Relaxed surfaces of CoZn3 (P63/mmc)

Miller indices refer to the conventional cell with roughly a = 5.2 Å, c = 4.2 Å. A slab's termination, or an adsorbate's site, needn't be the most stable one. Unless it was free, the lattice is the bulk crystal's, which may come from another functional.

A (0001) slab (4 Co and 12 Zn atoms), relaxed in RPBE:
16
Lattice="5.3782 0 0 -2.6891 4.6577 0 0 0 20.4829" pbc="T T F"
Zn 1.33 0.768 6.826
Zn 4.048 0.768 6.826
Zn 2.689 3.121 6.826
Co 0 3.105 7.159
Co 2.689 1.553 8.958
Zn 0 1.59 9.19
Zn -1.312 3.863 9.19
Zn 1.312 3.863 9.19
Zn 1.377 0.795 11.293
Zn 4.001 0.795 11.293
Zn 2.689 3.068 11.293
Co 0 3.105 11.524
Co 2.689 1.553 13.324
Zn 0 1.536 13.656
Zn -1.359 3.89 13.656
Zn 1.359 3.89 13.656

A (0001) slab with H added as an adsorbate (12 Co, 1 H and 36 Zn atoms, net moment 0.4 μB), relaxed in RPBE with the first 24 atoms held:
49
Lattice="0 9.3154 0 -8.0674 4.6577 0 0 0 20.4829" pbc="T T F"
Zn -1.33 0.768 5.576
Zn -2.689 3.121 5.576
Zn -6.737 5.426 5.576
Zn -4.02 5.426 5.576
Zn -1.359 5.426 5.576
Zn -5.378 7.779 5.576
Zn 0 7.779 5.576
Zn -6.709 10.083 5.576
Zn -4.048 10.083 5.576
Co -5.378 3.105 5.909
Co 0 3.105 5.909
Co -2.689 7.763 5.909
Co -2.689 1.553 7.708
Co -5.378 6.21 7.708
Co 0 6.21 7.708
Zn 0 1.59 7.94
Zn -6.69 3.863 7.94
Zn -4.066 3.863 7.94
Zn -1.312 3.863 7.94
Zn -2.689 6.248 7.94
Zn -6.755 8.52 7.94
Zn -4.001 8.52 7.94
Zn -1.377 8.52 7.94
Zn -5.378 10.905 7.94
Zn -2.678 3.064 10.041
Zn -1.303 5.445 10.041
Zn -6.689 5.453 10.045
Zn -4.067 5.453 10.045
Zn -5.378 7.724 10.045
Zn -0.011 7.722 10.041
Zn -6.753 10.122 10.041
Zn -4.004 10.122 10.041
Zn -1.386 10.103 10.041
Co -5.378 3.126 10.304
Co -8.049 7.752 10.304
Co -2.707 7.752 10.304
Co -2.689 1.553 12.088
Co -5.378 6.21 12.104
Co 0 6.21 12.088
Zn -6.73 3.9 12.41
Zn -4.026 3.9 12.41
Zn -1.364 3.893 12.401
Zn -8.055 6.195 12.41
Zn -2.701 6.195 12.41
Zn -6.703 8.536 12.41
Zn -4.053 8.536 12.41
Zn -1.325 8.551 12.401
Zn -5.378 10.845 12.401
H -5.378 6.21 13.612

A (0001) slab with H added as an adsorbate (12 Co, 1 H and 36 Zn atoms, net moment 0.1 μB), relaxed in RPBE with the first 24 atoms held:
49
Lattice="0 9.3154 0 -8.0674 4.6577 0 0 0 20.4829" pbc="T T F"
Zn -1.33 0.768 5.576
Zn -2.689 3.121 5.576
Zn -6.737 5.426 5.576
Zn -4.02 5.426 5.576
Zn -1.359 5.426 5.576
Zn -5.378 7.779 5.576
Zn 0 7.779 5.576
Zn -6.709 10.083 5.576
Zn -4.048 10.083 5.576
Co -5.378 3.105 5.909
Co 0 3.105 5.909
Co -2.689 7.763 5.909
Co -2.689 1.553 7.708
Co -5.378 6.21 7.708
Co 0 6.21 7.708
Zn 0 1.59 7.94
Zn -6.69 3.863 7.94
Zn -4.066 3.863 7.94
Zn -1.312 3.863 7.94
Zn -2.689 6.248 7.94
Zn -6.755 8.52 7.94
Zn -4.001 8.52 7.94
Zn -1.377 8.52 7.94
Zn -5.378 10.905 7.94
Zn -1.303 5.446 10.038
Zn -6.692 5.463 10.047
Zn -4.064 5.463 10.047
Zn -5.378 7.735 10.032
Zn -6.752 10.123 10.037
Zn -4.005 10.123 10.037
Zn -1.386 10.104 10.038
Zn -2.681 3.069 10.051
Zn -0.008 7.726 10.051
Co -5.378 3.137 10.279
Co -8.048 7.751 10.295
Co -2.708 7.751 10.295
Co -5.378 6.264 12.088
Co -8.056 10.85 12.083
Co -2.701 10.85 12.083
Zn -0.011 1.511 12.396
Zn -6.723 3.904 12.42
Zn -4.034 3.904 12.42
Zn -1.376 3.865 12.403
Zn -2.678 6.169 12.396
Zn -1.313 8.522 12.403
Zn -6.749 8.558 12.408
Zn -4.007 8.558 12.408
Zn -5.378 10.856 12.393
H -5.378 7.292 13.297

A (0001) slab with CH3 added as an adsorbate (1 C, 12 Co, 3 H and 36 Zn atoms, net moment 0.7 μB), relaxed in RPBE with the first 24 atoms held:
52
Lattice="0 9.3154 0 -8.0674 4.6577 0 0 0 20.4829" pbc="T T F"
Zn -1.33 0.768 5.576
Zn -2.689 3.121 5.576
Zn -6.737 5.426 5.576
Zn -4.02 5.426 5.576
Zn -1.359 5.426 5.576
Zn -5.378 7.779 5.576
Zn 0 7.779 5.576
Zn -6.709 10.083 5.576
Zn -4.048 10.083 5.576
Co -5.378 3.105 5.909
Co 0 3.105 5.909
Co -2.689 7.763 5.909
Co -2.689 1.553 7.708
Co -5.378 6.21 7.708
Co 0 6.21 7.708
Zn 0 1.59 7.94
Zn -6.69 3.863 7.94
Zn -4.066 3.863 7.94
Zn -1.312 3.863 7.94
Zn -2.689 6.248 7.94
Zn -6.755 8.52 7.94
Zn -4.001 8.52 7.94
Zn -1.377 8.52 7.94
Zn -5.378 10.905 7.94
Zn -6.682 5.446 10.026
Zn -4.063 5.462 10.026
Zn -1.314 5.463 10.026
Zn -5.388 7.722 10.026
Zn -6.762 10.103 10.026
Zn -8.057 12.379 10.026
Zn -1.389 0.802 10.075
Zn -2.689 3.053 10.075
Zn -3.989 10.118 10.075
Co -5.364 3.097 10.288
Co -0.015 3.097 10.288
Co -2.69 7.78 10.288
Co -5.376 6.209 12.065
Co -8.065 10.867 12.065
Co -2.686 1.551 12.26
Zn -6.738 3.89 12.393
Zn -4.029 3.911 12.367
Zn -1.349 3.912 12.367
Zn -8.042 6.192 12.366
Zn -2.688 6.193 12.392
Zn -6.707 8.547 12.392
Zn -4.062 8.528 12.367
Zn -1.316 8.526 12.366
Zn -5.401 10.849 12.367
C -2.684 1.549 14.318
H -3.569 2.06 14.722
H -1.798 2.06 14.722
H -2.683 9.843 14.722
